Relaxed structures: I41/a CaWO4(112) on P63mc CdSe(10-10)

2 cells of CaWO4(112) on 3 of CdSe(10-10), with [1-10] along [0001]; the film is strained by −3.5% and −4.5% in the plane and +4.2% along its normal. The learned potential PET-MAD placed the film on the substrate, for up to three pairs of terminations. DFT then relaxed up to 6 Å on each side of the interface, with the rest of the substrate held and the rest of the film rigid, and the same atoms of each slab alone.

The interface (24 Ca, 36 Cd, 96 O, 36 Se and 24 W atoms), relaxed in r2SCAN+rVV10:
216
Lattice="0 7.0487 0 -12.9854 0 0 0 0 56" pbc="T T F"
Se -10.822 4.154 7.433
Se -6.494 4.154 7.433
Se -2.165 4.154 7.433
Cd -10.818 6.536 8.27
Cd -6.49 6.536 8.27
Cd -2.161 6.536 8.27
Cd -8.657 3.524 8.782
Cd -4.328 3.524 8.782
Cd 0 3.524 8.782
Se -8.656 0.805 8.901
Se -4.327 0.805 8.901
Se 0.001 0.805 8.901
Se -8.658 4.354 11.335
Se -4.329 4.354 11.335
Se -0.001 4.354 11.335
Cd -8.656 7.003 11.421
Cd -4.328 7.003 11.421
Cd 0.001 7.003 11.421
Se -10.821 0.87 12.613
Se -6.493 0.87 12.613
Se -2.164 0.87 12.613
Cd -10.821 3.523 12.613
Cd -6.493 3.523 12.613
Cd -2.164 3.523 12.613
Se -10.821 4.394 15.112
Se -6.493 4.394 15.112
Se -2.164 4.394 15.112
Cd -10.821 7.047 15.112
Cd -6.493 7.047 15.112
Cd -2.164 7.047 15.112
Se -8.657 0.87 16.362
Se -4.329 0.87 16.362
Se 0 0.87 16.362
Cd -8.657 3.523 16.362
Cd -4.329 3.523 16.362
Cd 0 3.523 16.362
Se -8.657 4.394 18.861
Se -4.329 4.394 18.861
Se 0 4.394 18.861
Cd -8.657 7.047 18.861
Cd -4.329 7.047 18.861
Cd 0 7.047 18.861
Se -10.821 0.87 20.11
Se -6.493 0.87 20.11
Se -2.164 0.87 20.11
Cd -10.821 3.523 20.11
Cd -6.493 3.523 20.11
Cd -2.164 3.523 20.11
Se -10.821 4.394 22.609
Se -6.493 4.394 22.609
Se -2.164 4.394 22.609
Cd -10.821 7.047 22.609
Cd -6.493 7.047 22.609
Cd -2.164 7.047 22.609
Cd 0 3.377 23.702
Cd -4.324 3.463 23.739
Se -4.332 0.843 23.839
Se -8.66 0.87 23.939
Cd -8.667 3.537 23.894
Se -12.975 0.762 23.955
Se -0.02 4.316 26.147
Se -4.247 4.42 26.17
Cd -4.371 0.028 26.363
Se -8.722 4.482 26.398
Cd -8.643 0.134 26.513
Cd -12.913 6.951 26.549
Cd -2.154 3.233 27.154
Cd -6.442 3.474 27.235
Cd -10.903 3.422 27.48
Se -2.196 0.698 27.68
Se -6.42 0.928 27.754
Se -10.819 0.829 27.97
O -5.76 4.885 28.912
O -11.938 4.976 28.894
O -1.844 4.704 29.766
O -4.086 3.025 29.994
O -8.3 4.825 29.971
O -10.609 3.24 30.15
O -8.062 2.009 30.317
O -1.495 1.958 30.421
W -12.108 5.139 30.629
W -5.769 5.133 30.637
Ca -2.348 6.877 30.64
W -2.515 3.381 30.741
Ca -8.893 6.961 30.68
Ca -12.215 1.682 30.791
Ca -5.77 1.682 30.752
W -8.977 3.442 30.84
O -0.1 6.62 30.847
O -6.645 6.655 30.968
O -4.116 5.526 31.227
O -10.564 5.603 31.43
O -12.861 3.772 31.528
O -6.381 3.725 31.58
O -3.76 1.322 32.006
O -10.208 1.4 32.021
O -2.497 3.716 32.532
O -8.934 3.7 32.632
O -12.82 1.342 33.058
O -6.335 1.355 33.083
O -2.096 6.708 33.136
O -8.597 6.749 33.177
O -12.534 5.607 33.605
O -6.029 5.595 33.592
W -10.139 1.7 33.81
W -3.657 1.671 33.776
Ca -6.941 3.483 33.929
Ca -0.475 3.494 33.863
Ca -10.231 5.245 33.9
Ca -3.734 5.224 33.87
W -7.011 7.026 33.975
W -0.534 7.036 33.971
O -11.143 3.118 34.168
O -4.628 3.104 34.165
O -2.057 1.933 34.567
O -8.566 1.966 34.639
O -10.834 0.333 34.703
O -4.333 0.313 34.7
O -8.261 4.992 35.235
O -1.768 4.992 35.235
O -6.927 0.279 35.749
O -0.434 0.279 35.749
O -10.861 4.953 36.281
O -4.369 4.953 36.281
O -6.57 3.248 36.36
O -0.078 3.248 36.36
O -10.563 2.096 36.808
O -4.07 2.096 36.808
W -8.214 5.258 37.022
W -1.722 5.258 37.022
Ca -11.48 0.004 37.108
Ca -4.988 0.004 37.108
Ca -8.239 1.754 37.089
Ca -1.747 1.754 37.089
W -11.503 3.551 37.175
W -5.011 3.551 37.175
O -9.157 6.712 37.393
O -2.664 6.712 37.393
O -6.648 5.548 37.83
O -0.156 5.548 37.83
O -8.856 3.856 37.916
O -2.364 3.856 37.916
O -12.8 1.468 38.452
O -6.308 1.468 38.452
O -11.466 3.803 38.965
O -4.973 3.803 38.965
O -8.908 1.428 39.497
O -2.416 1.428 39.497
O -11.11 6.772 39.577
O -4.617 6.772 39.577
O -8.61 5.62 40.024
O -2.117 5.62 40.024
W -12.754 1.734 40.238
W -6.261 1.734 40.238
Ca -9.527 3.529 40.325
Ca -3.035 3.529 40.325
Ca -12.779 5.278 40.305
Ca -6.286 5.278 40.305
W -9.55 0.027 40.391
W -3.058 0.027 40.391
O -7.204 3.187 40.61
O -0.711 3.187 40.61
O -11.188 2.024 41.046
O -4.695 2.024 41.046
O -6.903 0.332 41.132
O -0.411 0.332 41.132
O -10.847 4.992 41.669
O -4.355 4.992 41.669
O -9.513 0.279 42.182
O -3.02 0.279 42.182
O -6.95 4.945 42.717
O -0.457 4.945 42.717
O -9.199 3.313 42.815
O -2.706 3.313 42.815
O -6.62 2.156 43.294
O -0.127 2.156 43.294
W -10.772 5.292 43.436
W -4.279 5.292 43.436
Ca -7.55 0.051 43.571
Ca -1.057 0.051 43.571
Ca -10.794 1.766 43.565
Ca -4.301 1.766 43.565
W -7.619 3.581 43.634
W -1.126 3.581 43.634
O -11.754 6.716 43.806
O -5.261 6.716 43.806
O -9.214 5.63 44.256
O -2.721 5.63 44.256
O -11.405 3.909 44.352
O -4.912 3.909 44.352
O -8.817 1.633 44.917
O -2.324 1.633 44.917
O -7.516 3.981 45.388
O -1.023 3.981 45.388
O -11.319 1.479 45.97
O -4.827 1.479 45.97
O -7.198 6.75 46.053
O -0.706 6.75 46.053
Ca -12.01 3.513 46.586
Ca -5.517 3.513 46.586
Ca -8.963 5.42 46.612
Ca -2.47 5.42 46.612
O -11.209 5.615 46.58
O -4.716 5.615 46.58
W -8.831 1.85 46.732
W -2.338 1.85 46.732
W -12.123 0.09 46.85
W -5.63 0.09 46.85
O -9.732 3.322 47.236
O -3.24 3.322 47.236
O -7.191 2.149 47.337
O -0.699 2.149 47.337
O -9.415 0.423 47.587
O -2.922 0.423 47.587
O -12.297 0.193 48.553
O -5.804 0.193 48.553

The strained slab of I41/a CaWO4(112) alone (24 Ca, 96 O and 24 W atoms), relaxed in r2SCAN+rVV10:
144
Lattice="0 7.0487 0 -12.9854 0 0 0 0 33.6" pbc="T T F"
O -11.977 5.1 6.977
O -5.484 5.101 6.978
O -8.372 4.829 7.938
O -1.879 4.829 7.939
O -10.618 3.134 8.19
O -4.126 3.134 8.19
O -8.066 1.946 8.285
O -1.574 1.946 8.285
W -12.152 5.17 8.682
W -5.659 5.169 8.682
W -8.974 3.412 8.799
W -2.482 3.412 8.799
Ca -12.278 1.746 8.916
Ca -5.785 1.746 8.916
Ca -8.826 6.891 8.896
Ca -2.334 6.891 8.896
O -6.579 6.69 8.969
O -0.086 6.69 8.968
O -10.579 5.559 9.476
O -4.086 5.559 9.476
O -12.963 3.775 9.551
O -6.471 3.775 9.55
O -10.259 1.301 10.112
O -3.767 1.301 10.112
O -8.971 3.632 10.613
O -2.478 3.632 10.613
O -12.854 1.365 11.158
O -6.362 1.365 11.158
O -8.579 6.701 11.262
O -2.087 6.701 11.262
O -12.527 5.599 11.688
O -6.034 5.599 11.688
W -10.156 1.687 11.873
W -3.664 1.687 11.873
Ca -6.984 3.5 11.95
Ca -0.491 3.5 11.95
Ca -10.235 5.22 11.946
Ca -3.742 5.22 11.946
W -7.008 7.03 12.069
W -0.515 7.03 12.069
O -11.152 3.113 12.228
O -4.66 3.113 12.228
O -8.571 1.945 12.691
O -2.079 1.945 12.691
O -10.851 0.327 12.784
O -4.358 0.327 12.784
O -8.272 4.985 13.327
O -1.78 4.985 13.327
O -6.938 0.271 13.841
O -0.445 0.271 13.841
O -10.873 4.945 14.373
O -4.38 4.945 14.373
O -6.582 3.24 14.452
O -0.089 3.24 14.452
O -10.574 2.089 14.9
O -4.081 2.089 14.9
W -8.226 5.251 15.114
W -1.733 5.251 15.114
Ca -8.251 1.747 15.181
Ca -1.758 1.747 15.181
Ca -11.492 7.046 15.2
Ca -4.999 7.046 15.2
W -11.515 3.544 15.267
W -5.022 3.544 15.267
O -9.168 6.704 15.485
O -2.676 6.704 15.485
O -6.66 5.541 15.922
O -0.167 5.541 15.922
O -8.868 3.849 16.008
O -2.375 3.849 16.008
O -12.812 1.46 16.544
O -6.319 1.46 16.544
O -11.478 3.796 17.058
O -4.985 3.796 17.058
O -8.92 1.421 17.589
O -2.427 1.421 17.589
O -11.121 6.765 17.669
O -4.629 6.765 17.669
O -8.621 5.613 18.116
O -2.128 5.613 18.116
W -12.766 1.727 18.331
W -6.273 1.727 18.331
Ca -9.539 3.521 18.417
Ca -3.046 3.521 18.417
Ca -12.79 5.271 18.398
Ca -6.298 5.271 18.398
W -9.562 0.02 18.483
W -3.069 0.02 18.483
O -7.215 3.18 18.702
O -0.723 3.18 18.702
O -11.199 2.017 19.138
O -4.707 2.017 19.138
O -6.915 0.324 19.224
O -0.422 0.324 19.224
O -10.859 4.985 19.761
O -4.366 4.985 19.761
O -9.524 0.271 20.274
O -3.032 0.271 20.274
O -6.961 4.938 20.809
O -0.469 4.938 20.809
O -9.21 3.305 20.907
O -2.718 3.305 20.907
O -6.631 2.148 21.386
O -0.139 2.148 21.386
W -10.784 5.285 21.528
W -4.291 5.285 21.528
Ca -7.561 0.044 21.663
Ca -1.069 0.044 21.663
Ca -10.806 1.759 21.657
Ca -4.313 1.759 21.657
W -7.63 3.573 21.726
W -1.137 3.573 21.726
O -11.765 6.709 21.898
O -5.272 6.709 21.898
O -9.225 5.622 22.348
O -2.732 5.622 22.348
O -11.416 3.902 22.444
O -4.923 3.902 22.444
O -8.828 1.626 23.009
O -2.336 1.626 23.009
O -7.527 3.974 23.48
O -1.034 3.974 23.48
O -11.331 1.472 24.062
O -4.838 1.472 24.062
O -7.21 6.742 24.145
O -0.717 6.742 24.145
Ca -12.022 3.505 24.678
Ca -5.529 3.505 24.678
Ca -8.975 5.413 24.704
Ca -2.482 5.413 24.704
O -11.22 5.607 24.672
O -4.728 5.607 24.672
W -8.842 1.843 24.824
W -2.35 1.843 24.824
W -12.134 0.083 24.942
W -5.641 0.083 24.942
O -9.744 3.315 25.328
O -3.251 3.315 25.328
O -7.203 2.142 25.429
O -0.71 2.142 25.429
O -9.427 0.416 25.679
O -2.934 0.416 25.679
O -12.309 0.185 26.645
O -5.816 0.185 26.645
